Relaxed crystal structures

PtSeI (P42/mmc), relaxed in r2SCAN+rVV10:
{"group": "P4_2/mmc", "cell": {"a": 7.655, "c": 5.438}, "sites": [["Pt", "4j", 0.2387, 0, 0], ["Se", "4l", 0.2139, 0, 0.5], ["I", "4k", 0.2367, 0.5, 0.5]]}

YPt2 (Fd-3m), relaxed in r2SCAN+rVV10:
{"group": "Fd-3m", "origin": 2, "cell": {"a": 7.619}, "sites": [["Y", "8b", 0.375, 0.375, 0.375], ["Pt", "16c", 0, 0, 0]]}

Pt2Al (Pnma), relaxed in r2SCAN+rVV10:
{"group": "Pnma", "cell": {"a": 5.399, "b": 4.06, "c": 7.913}, "sites": [["Pt", "4c", 0.0458, 0.25, 0.2097], ["Pt", "4c", 0.1593, 0.25, 0.5685], ["Al", "4c", 0.6884, 0.25, 0.6036]]}

WRePt (P-6m2), relaxed in PBEsol:
{"group": "P-6m2", "cell": {"a": 2.773, "c": 13.523}, "sites": [["Re", "1a", 0, 0, 0], ["Pt", "2h", "1/3", "2/3", 0.1645], ["W", "2g", 0, 0, 0.332], ["Re", "1d", "1/3", "2/3", 0.5]]}

Rh3Pt4Cu2 (P-3m1), relaxed in PBEsol:
{"group": "P-3m1", "cell": {"a": 2.705, "c": 19.616}, "sites": [["Rh", "1a", 0, 0, 0], ["Pt", "2d", "1/3", "2/3", 0.1146], ["Cu", "2d", "2/3", "1/3", 0.2224], ["Pt", "2c", 0, 0, 0.3305], ["Rh", "2d", "1/3", "2/3", 0.4461]]}

Rh3Pt4Cu2 (C2/m), relaxed in r2SCAN+rVV10:
{"group": "C2/m", "cell": {"a": 8.586, "b": 3.805, "c": 8.085, "beta": 109.06}, "sites": [["Rh", "2a", 0, 0, 0], ["Rh", "4i", 0.3301, 0, 0.1108], ["Pt", "4i", 0.6673, 0, 0.2259], ["Pt", "4i", 0.0028, 0, 0.338], ["Cu", "4i", 0.3339, 0, 0.445]]}

RePt6Cu2 (P-3m1), relaxed in r2SCAN+rVV10:
{"group": "P-3m1", "cell": {"a": 2.737, "c": 19.834}, "sites": [["Re", "1a", 0, 0, 0], ["Pt", "2d", "1/3", "2/3", 0.1103], ["Pt", "2d", "2/3", "1/3", 0.2298], ["Cu", "2c", 0, 0, 0.3351], ["Pt", "2d", "1/3", "2/3", 0.4399]]}

RePt6Cu2 (P-3m1), relaxed in PBEsol:
{"group": "P-3m1", "cell": {"a": 2.733, "c": 19.809}, "sites": [["Re", "1a", 0, 0, 0], ["Pt", "2d", "1/3", "2/3", 0.1104], ["Pt", "2d", "2/3", "1/3", 0.2295], ["Cu", "2c", 0, 0, 0.3352], ["Pt", "2d", "1/3", "2/3", 0.4403]]}

Ir3Pt4Cu2 (P-3m1), relaxed in r2SCAN+rVV10:
{"group": "P-3m1", "cell": {"a": 2.719, "c": 19.735}, "sites": [["Ir", "1a", 0, 0, 0], ["Ir", "2d", "1/3", "2/3", 0.1098], ["Pt", "2d", "2/3", "1/3", 0.2267], ["Cu", "2c", 0, 0, 0.3334], ["Pt", "2d", "1/3", "2/3", 0.4393]]}

Rh2IrPt4Cu2 (Immm), relaxed in PBEsol:
{"group": "Immm", "cell": {"a": 2.709, "b": 3.799, "c": 24.234}, "sites": [["Ir", "2a", 0, 0, 0], ["Cu", "4i", 0, 0, 0.1117], ["Rh", "4i", 0, 0, 0.2235], ["Pt", "4i", 0, 0, 0.3339], ["Pt", "4i", 0, 0, 0.4437]]}

Ir3Pt4Cu2 (I4/mmm), relaxed in r2SCAN+rVV10:
{"group": "I4/mmm", "cell": {"a": 2.725, "c": 33.833}, "sites": [["Ir", "2a", 0, 0, 0], ["Ir", "4e", 0, 0, 0.4447], ["Pt", "4e", 0, 0, 0.1136], ["Cu", "4e", 0, 0, 0.3328], ["Pt", "4e", 0, 0, 0.22]]}

Rh2IrPt4Cu2 (I4/mmm), relaxed in r2SCAN+rVV10:
{"group": "I4/mmm", "cell": {"a": 2.715, "c": 33.799}, "sites": [["Ir", "2a", 0, 0, 0], ["Rh", "4e", 0, 0, 0.4452], ["Pt", "4e", 0, 0, 0.113], ["Cu", "4e", 0, 0, 0.3333], ["Pt", "4e", 0, 0, 0.2198]]}

Rh2IrPt4Cu2 (Immm), relaxed in r2SCAN+rVV10:
{"group": "Immm", "cell": {"a": 2.703, "b": 3.796, "c": 24.436}, "sites": [["Ir", "2a", 0, 0, 0], ["Rh", "4i", 0, 0, 0.4459], ["Pt", "4i", 0, 0, 0.1115], ["Cu", "4i", 0, 0, 0.3336], ["Pt", "4i", 0, 0, 0.2202]]}

Rh2IrPt4Cu2 (C2/m), relaxed in r2SCAN+rVV10:
{"group": "C2/m", "cell": {"a": 8.996, "b": 2.705, "c": 11.381, "beta": 114.83}, "sites": [["Ir", "2a", 0, 0, 0], ["Rh", "4i", 0.3341, 0, 0.1083], ["Pt", "4i", 0.6638, 0, 0.2215], ["Cu", "4i", -0.0011, 0, 0.3324], ["Pt", "4i", 0.3369, 0, 0.4446]]}

Rh2IrPt4Cu2 (I4mm), relaxed in PBEsol:
{"group": "I4mm", "cell": {"a": 2.718, "c": 33.628}, "sites": [["Cu", "2a", 0, 0, 0], ["Pt", "2a", 0, 0, 0.554], ["Rh", "2a", 0, 0, 0.1109], ["Pt", "2a", 0, 0, 0.6678], ["Cu", "2a", 0, 0, 0.2217], ["Pt", "2a", 0, 0, 0.7755], ["Rh", "2a", 0, 0, 0.3338], ["Ir", "2a", 0, 0, 0.8874], ["Pt", "2a", 0, 0, 0.4457]]}

Rh2IrPt4Cu2 (I4mm), relaxed in r2SCAN+rVV10:
{"group": "I4mm", "cell": {"a": 2.717, "c": 33.746}, "sites": [["Ir", "2a", 0, 0, 0], ["Rh", "2a", 0, 0, 0.5548], ["Pt", "2a", 0, 0, 0.113], ["Cu", "2a", 0, 0, 0.6667], ["Pt", "2a", 0, 0, 0.2197], ["Cu", "2a", 0, 0, 0.7728], ["Pt", "2a", 0, 0, 0.3261], ["Pt", "2a", 0, 0, 0.8868], ["Rh", "2a", 0, 0, 0.445]]}
